Relaxed structures from a DFT study of the Os2Al3-type Ru2Al3(110) / 3.2 O atoms per nm² / Os2Al3-type Ru2Al3(110) junction

They can include metastable forms and reference structures, such as a clean host or a free molecule. Learned potentials proposed many of the starting structures, and made any amorphous part.

The stack (Al60O2Ru40), relaxed in r2SCAN under constraints:
102
Lattice="7.4671 0 0 2.5361 8.3256 0 0 0 35" pbc="T T F"
Ru 6.021 0.44 6.5
Al 3.284 1.274 6.5
Al 0.634 2.081 6.5
Al 5.451 2.888 6.5
Ru 2.714 3.722 6.5
Ru 7.289 4.603 6.5
Al 4.552 5.437 6.5
Al 1.902 6.244 6.5
Al 6.719 7.051 6.5
Ru 3.982 7.885 6.5
Al 0 0 8.676
Al 4.817 0.807 8.676
Ru 2.08 1.641 8.676
Ru 6.655 2.522 8.676
Al 3.918 3.356 8.676
Al 1.268 4.163 8.676
Al 6.085 4.97 8.676
Ru 3.348 5.804 8.676
Ru 7.923 6.685 8.676
Al 5.186 7.519 8.676
Ru 6.034 0.433 10.831
Al 3.286 1.275 10.845
Al 8.1 2.085 10.811
Ru 2.715 3.721 10.848
Ru 7.269 4.607 10.844
Ru 3.995 7.876 10.847
Al 5.447 2.884 10.851
Al 4.551 5.434 10.853
Al 9.365 6.238 10.851
Al 6.716 7.054 10.851
Al 4.863 0.784 12.994
Ru 2.036 1.643 13
Ru 6.706 2.503 12.991
Al 3.895 3.345 13.039
Al 8.705 4.196 12.962
Al 6.056 4.97 13.038
Ru 7.91 6.681 13.036
Al 5.203 7.527 13.034
Al 2.55 8.295 13.004
Ru 3.354 5.8 13.058
O 4.082 2.968 14.85
Al 3.305 1.3 15.137
Ru 6.117 0.383 15.185
Al 0.681 2.008 15.171
Al 5.755 2.799 15.246
Ru 7.221 4.658 15.238
Al 4.537 5.455 15.24
Al 9.351 6.336 15.229
Al 6.684 7.093 15.24
Ru 2.348 3.939 15.286
Ru 4.037 7.904 15.252
O 3.696 1.709 16.884
Al 5.069 0.77 17.429
Al 6.019 4.96 17.437
Ru 3.332 5.792 17.436
Ru 7.869 6.699 17.445
Al 2.535 8.206 17.444
Ru 6.746 2.549 17.461
Al 3.827 3.411 17.498
Al 8.681 4.26 17.541
Al 5.164 7.496 17.459
Ru 1.782 1.636 17.557
Al 5.407 2.893 19.62
Ru 7.222 4.629 19.648
Al 9.33 6.248 19.648
Al 6.671 7.075 19.643
Ru 3.96 7.879 19.648
Ru 5.987 0.449 19.654
Al 3.229 1.282 19.694
Ru 2.669 3.719 19.652
Al 4.523 5.441 19.651
Al 8.043 2.111 19.769
Al 7.429 0.003 21.842
Al 4.774 0.807 21.845
Ru 6.589 2.531 21.836
Al 3.88 3.358 21.834
Al 8.683 4.169 21.839
Al 6.035 4.978 21.837
Ru 3.305 5.804 21.831
Ru 7.874 6.693 21.829
Al 5.142 7.519 21.835
Ru 2.038 1.644 21.852
Ru 5.975 0.443 24.006
Al 3.238 1.277 24.006
Al 8.055 2.084 24.006
Al 5.405 2.891 24.006
Ru 2.668 3.725 24.006
Ru 7.243 4.606 24.006
Al 4.506 5.44 24.006
Al 9.323 6.247 24.006
Al 6.674 7.054 24.006
Ru 3.936 7.888 24.006
Al 7.421 0.002 26.182
Al 4.771 0.81 26.182
Ru 2.034 1.643 26.182
Ru 6.609 2.524 26.182
Al 3.872 3.358 26.182
Al 8.689 4.165 26.182
Al 6.039 4.972 26.182
Ru 3.302 5.806 26.182
Ru 7.877 6.687 26.182
Al 5.14 7.521 26.182

The stack (Al60O2Ru40), relaxed in r2SCAN under constraints:
102
Lattice="7.4671 0 0 2.5361 8.3256 0 0 0 35" pbc="T T F"
Ru 6.021 0.44 6.5
Al 3.284 1.274 6.5
Al 0.634 2.081 6.5
Al 5.451 2.888 6.5
Ru 2.714 3.722 6.5
Ru 7.289 4.603 6.5
Al 4.552 5.437 6.5
Al 1.902 6.244 6.5
Al 6.719 7.051 6.5
Ru 3.982 7.885 6.5
Al 0 0 8.676
Al 4.817 0.807 8.676
Ru 2.08 1.641 8.676
Ru 6.655 2.522 8.676
Al 3.918 3.356 8.676
Al 1.268 4.163 8.676
Al 6.085 4.97 8.676
Ru 3.348 5.804 8.676
Ru 7.923 6.685 8.676
Al 5.186 7.519 8.676
Al 3.29 1.27 10.85
Al 0.648 2.081 10.831
Al 5.456 2.883 10.839
Ru 2.723 3.721 10.825
Ru 7.263 4.612 10.839
Al 9.368 6.245 10.849
Al 6.719 7.057 10.849
Ru 6.021 0.443 10.857
Al 4.563 5.436 10.859
Ru 3.986 7.882 10.86
Al 8.706 4.199 12.851
Ru 2.124 1.633 13.049
Ru 6.706 2.513 13.016
Al 3.909 3.359 12.992
Ru 7.906 6.701 13.041
Al 5.198 7.508 13.031
Al 2.548 8.308 13.045
Al 4.816 0.828 13.05
Al 6.082 4.962 13.085
Ru 3.354 5.775 13.062
Ru 2.277 3.756 15.079
Ru 6.021 0.437 15.239
Al 3.321 1.303 15.242
Al 0.668 1.882 15.237
Al 5.8 2.84 15.232
Al 9.39 6.371 15.18
Al 6.671 7.076 15.214
Ru 7.405 4.666 15.274
Al 4.524 5.364 15.259
Ru 4.024 7.838 15.271
O 4.221 3.484 15.534
O 4.704 5.073 17.1
Al 7.492 0.125 17.436
Al 4.83 0.845 17.447
Ru 2.152 1.683 17.425
Al 3.991 3.374 17.428
Ru 7.899 6.718 17.398
Ru 6.771 2.491 17.496
Al 6.377 4.895 17.526
Al 5.216 7.569 17.454
Al 1.343 4.126 17.572
Ru 3.037 6.06 17.604
Ru 6.042 0.463 19.645
Ru 2.774 3.764 19.649
Al 6.723 7.074 19.627
Al 3.328 1.303 19.652
Al 0.685 2.102 19.686
Al 5.477 2.92 19.651
Ru 7.328 4.618 19.705
Al 4.553 5.478 19.726
Ru 4.035 7.913 19.65
Al 9.34 6.277 19.801
Al 4.844 0.843 21.843
Ru 2.119 1.671 21.842
Ru 6.678 2.55 21.849
Al 5.219 7.551 21.846
Al 0.025 0.032 21.854
Al 3.951 3.385 21.853
Al 1.303 4.191 21.871
Al 6.108 4.997 21.876
Ru 3.372 5.838 21.875
Ru 7.922 6.723 21.856
Ru 6.045 0.472 24.026
Al 3.307 1.306 24.026
Al 0.658 2.113 24.026
Al 5.475 2.92 24.026
Ru 2.738 3.754 24.026
Ru 7.313 4.635 24.026
Al 4.575 5.468 24.026
Al 1.926 6.276 24.026
Al 6.743 7.083 24.026
Ru 4.006 7.916 24.026
Al 0.024 0.031 26.202
Al 4.841 0.838 26.202
Ru 2.104 1.672 26.202
Ru 6.679 2.553 26.202
Al 3.941 3.387 26.202
Al 1.292 4.194 26.202
Al 6.109 5.001 26.202
Ru 3.372 5.835 26.202
Ru 7.947 6.716 26.202
Al 5.209 7.55 26.202

The stack (Al60O2Ru40), relaxed in r2SCAN under constraints:
102
Lattice="7.4671 0 0 2.5361 8.3256 0 0 0 35" pbc="T T F"
Ru 6.021 0.44 6.5
Al 3.284 1.274 6.5
Al 0.634 2.081 6.5
Al 5.451 2.888 6.5
Ru 2.714 3.722 6.5
Ru 7.289 4.603 6.5
Al 4.552 5.437 6.5
Al 1.902 6.244 6.5
Al 6.719 7.051 6.5
Ru 3.982 7.885 6.5
Al 0 0 8.676
Al 4.817 0.807 8.676
Ru 2.08 1.641 8.676
Ru 6.655 2.522 8.676
Al 3.918 3.356 8.676
Al 1.268 4.163 8.676
Al 6.085 4.97 8.676
Ru 3.348 5.804 8.676
Ru 7.923 6.685 8.676
Al 5.186 7.519 8.676
Ru 6.023 0.437 10.833
Al 3.288 1.273 10.831
Al 0.635 2.079 10.835
Al 5.441 2.888 10.834
Ru 2.717 3.72 10.849
Ru 7.277 4.601 10.849
Al 1.901 6.242 10.848
Al 4.55 5.432 10.85
Al 6.717 7.047 10.853
Ru 4.001 7.879 10.853
Al 4.831 0.79 12.991
Ru 2.097 1.645 13.028
Ru 6.63 2.515 13.016
Al 3.911 3.354 13.034
Al 8.711 4.17 13
Al 6.066 4.978 13.03
Ru 3.361 5.798 13.044
Ru 7.911 6.678 13.039
Al 2.575 8.318 12.955
Al 5.203 7.519 13.053
Ru 6.256 0.291 15.141
Al 8.064 2.115 15.071
Al 5.485 2.924 15.172
Ru 2.61 3.791 15.213
Ru 7.231 4.614 15.246
Al 4.553 5.414 15.246
Al 1.893 6.201 15.243
Al 6.704 7.033 15.217
Al 3.021 1.359 15.285
Ru 4.01 7.86 15.254
O 4.695 1.419 15.793
Ru 7.092 2.553 17.377
Al 3.558 3.424 17.443
Al 6.055 4.988 17.446
Ru 3.352 5.829 17.441
Ru 7.878 6.765 17.425
Al 5.225 7.519 17.429
Al 4.82 0.879 17.546
Ru 1.939 1.59 17.544
Al 8.7 4.402 17.477
Al 2.51 8.22 17.475
O 5.104 2.716 17.798
Al 5.429 2.895 19.632
Ru 7.229 4.636 19.628
Al 4.538 5.438 19.643
Al 9.354 6.268 19.644
Al 6.69 7.092 19.646
Ru 3.998 7.89 19.631
Ru 6.065 0.434 19.668
Al 3.234 1.312 19.705
Ru 2.616 3.765 19.692
Al 8.076 2.101 19.792
Al 4.801 0.819 21.835
Ru 6.614 2.542 21.841
Al 3.892 3.372 21.829
Al 6.049 4.988 21.834
Ru 3.324 5.82 21.831
Ru 7.888 6.696 21.831
Al 5.164 7.531 21.832
Al 7.457 0.01 21.853
Ru 2.055 1.656 21.86
Al 8.694 4.182 21.857
Ru 5.992 0.455 24.007
Al 3.255 1.289 24.007
Al 8.072 2.096 24.007
Al 5.422 2.903 24.007
Ru 2.685 3.737 24.007
Ru 7.26 4.618 24.007
Al 4.523 5.451 24.007
Al 9.34 6.258 24.007
Al 6.69 7.066 24.007
Ru 3.953 7.899 24.007
Al 7.438 0.014 26.183
Al 4.788 0.821 26.183
Ru 2.051 1.655 26.183
Ru 6.626 2.536 26.183
Al 3.889 3.37 26.183
Al 8.706 4.177 26.183
Al 6.056 4.984 26.183
Ru 3.319 5.818 26.183
Ru 7.894 6.699 26.183
Al 5.157 7.533 26.183

The stack (Al60O2Ru40), relaxed in r2SCAN under constraints:
102
Lattice="7.4671 0 0 2.5361 8.3256 0 0 0 35" pbc="T T F"
Ru 6.021 0.44 6.5
Al 3.284 1.274 6.5
Al 0.634 2.081 6.5
Al 5.451 2.888 6.5
Ru 2.714 3.722 6.5
Ru 7.289 4.603 6.5
Al 4.552 5.437 6.5
Al 1.902 6.244 6.5
Al 6.719 7.051 6.5
Ru 3.982 7.885 6.5
Al 0 0 8.676
Al 4.817 0.807 8.676
Ru 2.08 1.641 8.676
Ru 6.655 2.522 8.676
Al 3.918 3.356 8.676
Al 1.268 4.163 8.676
Al 6.085 4.97 8.676
Ru 3.348 5.804 8.676
Ru 7.923 6.685 8.676
Al 5.186 7.519 8.676
Ru 6.003 0.446 10.837
Al 3.29 1.282 10.844
Al 1.906 6.24 10.849
Al 6.721 7.048 10.828
Ru 3.985 7.879 10.823
Al 0.647 2.089 10.855
Al 5.458 2.894 10.864
Ru 2.729 3.734 10.854
Ru 7.286 4.604 10.861
Al 4.564 5.433 10.852
Al 9.947 8.307 12.878
Al 4.796 0.819 13.036
Ru 2.133 1.652 13.025
Al 1.282 4.133 13.033
Ru 7.898 6.674 13.041
Al 5.189 7.524 12.969
Ru 6.661 2.51 13.054
Al 3.938 3.355 13.056
Al 6.086 4.957 13.066
Ru 3.38 5.806 13.063
Ru 3.787 8.179 14.984
Al 1.9 6.047 15.075
Ru 5.974 0.453 15.211
Al 3.335 1.278 15.242
Al 8.13 2.196 15.293
Al 5.463 2.847 15.268
Ru 2.773 3.688 15.304
Ru 7.31 4.539 15.287
Al 4.607 5.314 15.282
Al 6.911 6.962 15.28
O 5.184 6.978 15.777
O 2.608 7.051 16.422
Ru 2.13 1.502 17.45
Al 4.839 0.675 17.468
Ru 6.675 2.397 17.483
Al 3.981 3.181 17.508
Al 1.286 3.983 17.513
Ru 7.961 6.527 17.543
Al 6.115 4.815 17.559
Al 5.267 7.362 17.588
Al 0.073 0.033 17.681
Ru 3.381 5.529 17.671
Ru 6.051 0.289 19.696
Al 3.34 1.111 19.687
Al 0.694 1.934 19.718
Al 5.494 2.724 19.706
Ru 2.78 3.538 19.721
Ru 7.339 4.435 19.72
Al 6.778 6.884 19.723
Ru 4.039 7.719 19.707
Al 4.623 5.259 19.765
Al 1.951 6.082 19.775
Al 4.865 0.644 21.892
Ru 2.141 1.467 21.893
Ru 6.705 2.356 21.891
Al 3.973 3.188 21.891
Al 1.33 3.987 21.895
Al 6.152 4.801 21.906
Ru 3.407 5.643 21.91
Ru 7.977 6.524 21.902
Al 5.244 7.352 21.9
Al 2.588 8.165 21.889
Ru 6.081 0.277 24.066
Al 3.343 1.111 24.066
Al 0.694 1.918 24.066
Al 5.511 2.725 24.066
Ru 2.774 3.559 24.066
Ru 7.349 4.44 24.066
Al 4.611 5.274 24.066
Al 1.962 6.081 24.066
Al 6.779 6.888 24.066
Ru 4.042 7.722 24.066
Al 4.877 0.644 26.242
Ru 2.14 1.478 26.242
Ru 6.715 2.358 26.242
Al 3.977 3.192 26.242
Al 1.328 3.999 26.242
Al 6.145 4.807 26.242
Ru 3.408 5.64 26.242
Ru 7.983 6.521 26.242
Al 5.245 7.355 26.242
Al 2.596 8.162 26.242

The stack (Al60O2Ru40), relaxed in r2SCAN under constraints:
102
Lattice="7.4671 0 0 2.5361 8.3256 0 0 0 35" pbc="T T F"
Ru 6.021 0.44 6.5
Al 3.284 1.274 6.5
Al 0.634 2.081 6.5
Al 5.451 2.888 6.5
Ru 2.714 3.722 6.5
Ru 7.289 4.603 6.5
Al 4.552 5.437 6.5
Al 1.902 6.244 6.5
Al 6.719 7.051 6.5
Ru 3.982 7.885 6.5
Al 0 0 8.676
Al 4.817 0.807 8.676
Ru 2.08 1.641 8.676
Ru 6.655 2.522 8.676
Al 3.918 3.356 8.676
Al 1.268 4.163 8.676
Al 6.085 4.97 8.676
Ru 3.348 5.804 8.676
Ru 7.923 6.685 8.676
Al 5.186 7.519 8.676
Ru 5.997 0.446 10.843
Al 8.099 2.081 10.85
Al 4.561 5.432 10.843
Al 1.917 6.242 10.83
Al 6.72 7.047 10.834
Ru 3.989 7.884 10.826
Al 3.292 1.272 10.86
Al 5.451 2.892 10.85
Ru 2.721 3.718 10.856
Ru 7.289 4.605 10.853
Al 7.437 0.036 12.886
Ru 6.641 2.538 13.038
Al 3.934 3.344 13.027
Al 1.278 4.147 13.033
Al 6.081 4.991 13.043
Ru 3.398 5.797 13.038
Ru 7.965 6.68 13.002
Al 5.169 7.532 12.995
Al 4.81 0.806 13.082
Ru 2.083 1.62 13.056
Ru 3.584 7.933 15.111
Al 8.113 2.188 15.216
Al 5.411 2.903 15.219
Ru 2.75 3.688 15.231
Ru 7.278 4.596 15.231
Al 4.577 5.431 15.248
Al 1.958 6.058 15.167
Al 7.072 6.988 15.203
Ru 6.082 0.519 15.29
Al 3.275 1.25 15.273
O 5.57 7.749 15.592
Al 4.903 7.641 17.322
Ru 6.616 2.562 17.434
Al 3.944 3.355 17.438
Al 1.273 4.127 17.425
Al 6.091 4.992 17.427
Ru 3.401 5.8 17.427
Ru 8.253 6.554 17.401
Al 7.434 0.115 17.546
Al 4.838 0.822 17.498
Ru 1.995 1.742 17.457
O 6.539 7.54 17.894
Al 5.449 2.94 19.633
Ru 2.735 3.787 19.634
Ru 7.3 4.669 19.611
Al 4.587 5.495 19.629
Ru 6.079 0.5 19.684
Al 3.253 1.363 19.664
Al 8.098 2.167 19.666
Al 1.941 6.284 19.711
Al 6.747 7.12 19.664
Ru 3.962 7.958 19.666
Al 0.019 0.063 21.849
Al 4.823 0.872 21.827
Ru 2.082 1.714 21.836
Ru 6.653 2.596 21.825
Al 3.934 3.417 21.818
Al 8.748 4.231 21.82
Al 6.099 5.038 21.815
Ru 3.377 5.861 21.825
Ru 7.937 6.751 21.832
Al 5.196 7.589 21.825
Ru 6.032 0.509 23.996
Al 3.294 1.343 23.996
Al 8.112 2.15 23.996
Al 5.462 2.957 23.996
Ru 2.725 3.791 23.996
Ru 7.3 4.672 23.996
Al 4.562 5.506 23.996
Al 9.38 6.313 23.996
Al 6.73 7.12 23.996
Ru 3.993 7.954 23.996
Al 7.478 0.069 26.171
Al 4.828 0.876 26.171
Ru 2.091 1.71 26.171
Ru 6.666 2.59 26.171
Al 3.928 3.424 26.171
Al 8.746 4.231 26.171
Al 6.096 5.038 26.171
Ru 3.359 5.872 26.171
Ru 7.934 6.753 26.171
Al 5.196 7.587 26.171

The stack (Al60O2Ru40), relaxed in r2SCAN under constraints:
102
Lattice="7.4671 0 0 2.5361 8.3256 0 0 0 35" pbc="T T F"
Ru 6.021 0.44 6.5
Al 3.284 1.274 6.5
Al 0.634 2.081 6.5
Al 5.451 2.888 6.5
Ru 2.714 3.722 6.5
Ru 7.289 4.603 6.5
Al 4.552 5.437 6.5
Al 1.902 6.244 6.5
Al 6.719 7.051 6.5
Ru 3.982 7.885 6.5
Al 0 0 8.676
Al 4.817 0.807 8.676
Ru 2.08 1.641 8.676
Ru 6.655 2.522 8.676
Al 3.918 3.356 8.676
Al 1.268 4.163 8.676
Al 6.085 4.97 8.676
Ru 3.348 5.804 8.676
Ru 7.923 6.685 8.676
Al 5.186 7.519 8.676
Al 1.935 6.223 10.804
Al 6.743 7.048 10.818
Ru 3.953 7.909 10.832
Ru 6.001 0.438 10.875
Al 3.273 1.273 10.871
Al 8.092 2.099 10.851
Al 5.44 2.889 10.852
Ru 2.736 3.718 10.852
Ru 7.274 4.608 10.85
Al 4.576 5.45 10.856
Al 7.397 0.095 13.038
Al 1.274 4.126 13
Al 6.074 4.955 13.026
Ru 8.173 6.552 12.991
Al 4.84 7.609 13.029
Al 4.807 0.834 13.071
Ru 2.031 1.714 13.081
Ru 6.613 2.542 13.072
Al 3.939 3.338 13.053
Ru 3.398 5.746 13.058
O 6.503 7.564 13.412
Al 2.005 6.441 15.085
Ru 7.221 4.655 15.245
Al 4.639 5.483 15.217
Al 6.712 7.159 15.221
Ru 6.053 0.471 15.292
Al 3.265 1.339 15.297
Al 8.079 2.09 15.294
Al 5.42 2.914 15.264
Ru 2.76 3.732 15.266
Ru 3.976 7.923 15.33
O 9.049 5.208 16.385
Al 7.476 0.048 17.486
Al 4.802 0.798 17.469
Ru 2.072 1.643 17.476
Ru 6.608 2.546 17.46
Al 3.935 3.298 17.516
Al 6.012 4.966 17.52
Ru 3.422 5.79 17.471
Ru 7.877 6.707 17.469
Al 5.213 7.52 17.481
Al 8.663 3.978 17.698
Ru 6.008 0.442 19.65
Al 3.282 1.281 19.664
Al 8.087 2.066 19.693
Al 5.443 2.892 19.683
Ru 2.721 3.731 19.675
Ru 7.264 4.623 19.674
Al 4.557 5.439 19.693
Al 9.366 6.242 19.712
Al 6.707 7.065 19.671
Ru 3.992 7.881 19.655
Al 7.464 0.002 21.846
Al 4.816 0.807 21.844
Ru 2.078 1.641 21.845
Ru 6.65 2.522 21.847
Al 3.916 3.355 21.859
Al 8.731 4.167 21.851
Al 6.079 4.973 21.866
Ru 3.348 5.805 21.857
Ru 7.914 6.689 21.851
Al 5.18 7.523 21.85
Ru 6.019 0.443 24.02
Al 3.282 1.277 24.02
Al 8.099 2.084 24.02
Al 5.45 2.891 24.02
Ru 2.712 3.725 24.02
Ru 7.287 4.606 24.02
Al 4.55 5.439 24.02
Al 9.367 6.246 24.02
Al 6.718 7.054 24.02
Ru 3.981 7.887 24.02
Al 7.465 0.002 26.196
Al 4.816 0.809 26.196
Ru 2.078 1.643 26.196
Ru 6.653 2.524 26.196
Al 3.916 3.358 26.196
Al 8.733 4.165 26.196
Al 6.084 4.972 26.196
Ru 3.347 5.806 26.196
Ru 7.921 6.687 26.196
Al 5.184 7.521 26.196

The stack (Al60O2Ru40), relaxed in r2SCAN under constraints:
102
Lattice="7.4671 0 0 2.5361 8.3256 0 0 0 35" pbc="T T F"
Ru 6.021 0.44 6.5
Al 3.284 1.274 6.5
Al 0.634 2.081 6.5
Al 5.451 2.888 6.5
Ru 2.714 3.722 6.5
Ru 7.289 4.603 6.5
Al 4.552 5.437 6.5
Al 1.902 6.244 6.5
Al 6.719 7.051 6.5
Ru 3.982 7.885 6.5
Al 0 0 8.676
Al 4.817 0.807 8.676
Ru 2.08 1.641 8.676
Ru 6.655 2.522 8.676
Al 3.918 3.356 8.676
Al 1.268 4.163 8.676
Al 6.085 4.97 8.676
Ru 3.348 5.804 8.676
Ru 7.923 6.685 8.676
Al 5.186 7.519 8.676
Ru 6.015 0.442 10.845
Al 3.284 1.274 10.835
Al 5.449 2.889 10.844
Al 4.554 5.436 10.844
Al 6.72 7.05 10.835
Ru 3.988 7.882 10.845
Al 0.634 2.079 10.852
Ru 2.716 3.723 10.851
Ru 7.288 4.601 10.851
Al 1.903 6.245 10.852
Al 4.8 0.815 13.012
Ru 2.101 1.629 13.033
Ru 6.639 2.518 13.037
Al 3.919 3.36 13.031
Al 1.268 4.162 12.999
Al 6.085 4.963 13.031
Ru 3.365 5.805 13.037
Ru 7.903 6.695 13.033
Al 5.204 7.508 13.012
Al 2.537 8.325 12.987
Al 0.698 2.269 15.016
Al 9.306 6.054 15.016
Al 3.372 1.278 15.197
Al 5.417 2.927 15.21
Al 4.588 5.396 15.21
Al 6.633 7.044 15.197
Ru 5.835 0.492 15.261
Ru 2.752 3.711 15.272
Ru 7.253 4.611 15.271
Ru 4.171 7.831 15.261
O 0.394 1.151 16.396
O 9.611 7.17 16.397
Ru 2.185 1.627 17.479
Ru 6.608 2.549 17.475
Al 3.954 3.368 17.48
Al 1.269 4.161 17.45
Al 6.051 4.953 17.48
Ru 3.397 5.772 17.475
Ru 7.821 6.694 17.48
Al 4.741 0.856 17.556
Al 5.264 7.465 17.556
Al 2.537 8.323 17.766
Ru 6.002 0.445 19.685
Al 3.294 1.272 19.719
Al 0.64 2.089 19.743
Al 5.445 2.892 19.689
Ru 2.733 3.715 19.666
Ru 7.272 4.605 19.666
Al 4.56 5.428 19.689
Al 1.899 6.232 19.743
Al 6.712 7.049 19.719
Ru 4.004 7.876 19.685
Al 4.818 0.807 21.888
Ru 2.086 1.639 21.875
Ru 6.656 2.521 21.87
Al 3.916 3.357 21.868
Al 1.27 4.16 21.86
Al 6.091 4.963 21.868
Ru 3.35 5.799 21.87
Ru 7.921 6.681 21.875
Al 5.188 7.513 21.888
Al 2.538 8.323 21.868
Ru 6.023 0.437 24.043
Al 3.286 1.271 24.043
Al 0.636 2.078 24.043
Al 5.454 2.885 24.043
Ru 2.716 3.719 24.043
Ru 7.291 4.6 24.043
Al 4.554 5.434 24.043
Al 1.904 6.241 24.043
Al 6.722 7.048 24.043
Ru 3.984 7.882 24.043
Al 4.82 0.804 26.219
Ru 2.082 1.638 26.219
Ru 6.657 2.519 26.219
Al 3.92 3.353 26.219
Al 1.27 4.16 26.219
Al 6.088 4.967 26.219
Ru 3.35 5.801 26.219
Ru 7.925 6.682 26.219
Al 5.188 7.515 26.219
Al 2.538 8.322 26.219

The stack (Al60O2Ru40), relaxed in r2SCAN under constraints:
102
Lattice="7.4671 0 0 2.5361 8.3256 0 0 0 35" pbc="T T F"
Ru 6.021 0.44 6.5
Al 3.284 1.274 6.5
Al 0.634 2.081 6.5
Al 5.451 2.888 6.5
Ru 2.714 3.722 6.5
Ru 7.289 4.603 6.5
Al 4.552 5.437 6.5
Al 1.902 6.244 6.5
Al 6.719 7.051 6.5
Ru 3.982 7.885 6.5
Al 0 0 8.676
Al 4.817 0.807 8.676
Ru 2.08 1.641 8.676
Ru 6.655 2.522 8.676
Al 3.918 3.356 8.676
Al 1.268 4.163 8.676
Al 6.085 4.97 8.676
Ru 3.348 5.804 8.676
Ru 7.923 6.685 8.676
Al 5.186 7.519 8.676
Al 3.286 1.275 10.834
Al 0.634 2.082 10.845
Al 5.449 2.89 10.834
Al 4.554 5.437 10.834
Al 1.902 6.245 10.845
Al 6.717 7.053 10.834
Ru 6.018 0.443 10.853
Ru 2.718 3.723 10.853
Ru 7.286 4.606 10.853
Ru 3.986 7.886 10.853
Al 4.807 0.824 13.011
Al 3.935 3.365 13.011
Al 1.263 4.146 12.952
Al 6.075 4.987 13.011
Al 5.203 7.527 13.011
Al 2.531 8.309 12.952
Ru 2.105 1.647 13.055
Ru 6.637 2.541 13.054
Ru 3.373 5.81 13.055
Ru 7.905 6.704 13.054
Al 8.063 1.959 15.011
Al 9.331 6.122 15.011
Al 3.336 1.233 15.193
Al 5.383 2.884 15.193
Al 4.604 5.396 15.193
Al 6.651 7.047 15.193
Ru 5.955 0.487 15.268
Ru 2.793 3.724 15.268
Ru 7.223 4.649 15.268
Ru 4.061 7.887 15.268
O 8.43 3.164 16.359
O 9.698 7.327 16.359
Ru 2.17 1.679 17.449
Ru 6.6 2.604 17.449
Ru 3.438 5.841 17.449
Ru 7.868 6.767 17.449
Al 4.789 0.932 17.524
Al 4.01 3.444 17.525
Al 6.057 5.095 17.524
Al 5.278 7.607 17.525
Al 0.062 0.206 17.707
Al 1.33 4.369 17.707
Ru 6.02 0.519 19.663
Al 3.318 1.341 19.706
Al 5.458 2.964 19.706
Ru 2.757 3.787 19.663
Ru 7.288 4.682 19.663
Al 4.586 5.504 19.706
Al 6.726 7.127 19.706
Ru 4.025 7.95 19.663
Al 8.131 2.182 19.765
Al 9.399 6.345 19.765
Al 7.492 0.085 21.872
Al 4.84 0.892 21.884
Ru 2.108 1.724 21.865
Ru 6.676 2.607 21.865
Al 3.945 3.44 21.884
Al 8.76 4.248 21.872
Al 6.108 5.055 21.884
Ru 3.376 5.887 21.865
Ru 7.944 6.77 21.865
Al 5.213 7.602 21.884
Ru 6.046 0.528 24.042
Al 3.309 1.362 24.042
Al 8.126 2.169 24.042
Al 5.477 2.976 24.042
Ru 2.739 3.81 24.042
Ru 7.314 4.691 24.042
Al 4.577 5.524 24.042
Al 9.394 6.332 24.042
Al 6.745 7.139 24.042
Ru 4.007 7.972 24.042
Al 7.492 0.087 26.218
Al 4.843 0.894 26.218
Ru 2.105 1.728 26.218
Ru 6.68 2.609 26.218
Al 3.943 3.443 26.218
Al 8.76 4.25 26.218
Al 6.111 5.057 26.218
Ru 3.373 5.891 26.218
Ru 7.948 6.772 26.218
Al 5.211 7.606 26.218

The stack (Al60O2Ru40), relaxed in r2SCAN under constraints:
102
Lattice="7.4671 0 0 2.5361 8.3256 0 0 0 35" pbc="T T F"
Ru 6.021 0.44 6.5
Al 3.284 1.274 6.5
Al 0.634 2.081 6.5
Al 5.451 2.888 6.5
Ru 2.714 3.722 6.5
Ru 7.289 4.603 6.5
Al 4.552 5.437 6.5
Al 1.902 6.244 6.5
Al 6.719 7.051 6.5
Ru 3.982 7.885 6.5
Al 0 0 8.676
Al 4.817 0.807 8.676
Ru 2.08 1.641 8.676
Ru 6.655 2.522 8.676
Al 3.918 3.356 8.676
Al 1.268 4.163 8.676
Al 6.085 4.97 8.676
Ru 3.348 5.804 8.676
Ru 7.923 6.685 8.676
Al 5.186 7.519 8.676
Al 3.297 1.285 10.823
Al 0.635 2.084 10.789
Al 5.443 2.911 10.837
Al 1.89 6.205 10.815
Al 6.719 7.051 10.843
Ru 6.004 0.462 10.852
Ru 2.728 3.72 10.872
Ru 7.281 4.604 10.871
Al 4.558 5.441 10.856
Ru 4.001 7.892 10.854
Al 9.917 8.054 12.756
Al 4.749 0.803 12.989
Al 3.953 3.359 13.035
Al 1.29 4.225 13.012
Al 5.223 7.465 13.009
Ru 2.146 1.639 13.056
Ru 6.613 2.549 13.055
Al 6.07 4.97 13.052
Ru 3.383 5.793 13.097
Ru 7.878 6.703 13.093
O 7.747 0.931 14.021
Ru 5.942 0.53 15.262
Al 3.37 1.299 15.28
Al 0.658 2.143 15.28
Al 5.413 2.987 15.274
Ru 2.84 3.754 15.285
Ru 7.264 4.684 15.277
Al 4.62 5.501 15.271
Al 1.926 6.304 15.274
Al 6.7 7.109 15.281
Ru 4.054 7.925 15.269
O 1.038 3.364 16.53
Ru 7.939 6.815 17.449
Al 0.026 0.063 17.543
Al 4.83 0.927 17.519
Ru 2.172 1.734 17.491
Ru 6.634 2.646 17.491
Al 6.098 5.147 17.544
Ru 3.439 5.906 17.453
Al 5.248 7.641 17.5
Al 4.035 3.482 17.566
Al 1.404 4.556 17.802
Ru 6.051 0.562 19.678
Al 3.341 1.37 19.715
Al 5.481 2.998 19.733
Ru 2.783 3.817 19.702
Ru 7.312 4.715 19.698
Al 4.603 5.556 19.709
Al 1.963 6.405 19.735
Al 6.759 7.167 19.692
Ru 4.039 8.002 19.677
Al 0.68 2.2 19.763
Al 0.049 0.124 21.88
Al 4.868 0.928 21.888
Ru 2.133 1.762 21.883
Ru 6.698 2.647 21.885
Al 3.969 3.477 21.904
Al 1.316 4.284 21.888
Al 6.129 5.097 21.894
Ru 3.399 5.928 21.876
Ru 7.97 6.808 21.873
Al 5.234 7.644 21.879
Ru 6.07 0.564 24.052
Al 3.332 1.398 24.052
Al 0.683 2.205 24.052
Al 5.5 3.012 24.052
Ru 2.763 3.846 24.052
Ru 7.338 4.727 24.052
Al 4.6 5.561 24.052
Al 1.951 6.368 24.052
Al 6.768 7.175 24.052
Ru 4.031 8.009 24.052
Al 0.049 0.124 26.228
Al 4.866 0.931 26.228
Ru 2.129 1.765 26.228
Ru 6.704 2.646 26.228
Al 3.966 3.479 26.228
Al 1.317 4.287 26.228
Al 6.134 5.094 26.228
Ru 3.397 5.928 26.228
Ru 7.972 6.808 26.228
Al 5.234 7.642 26.228
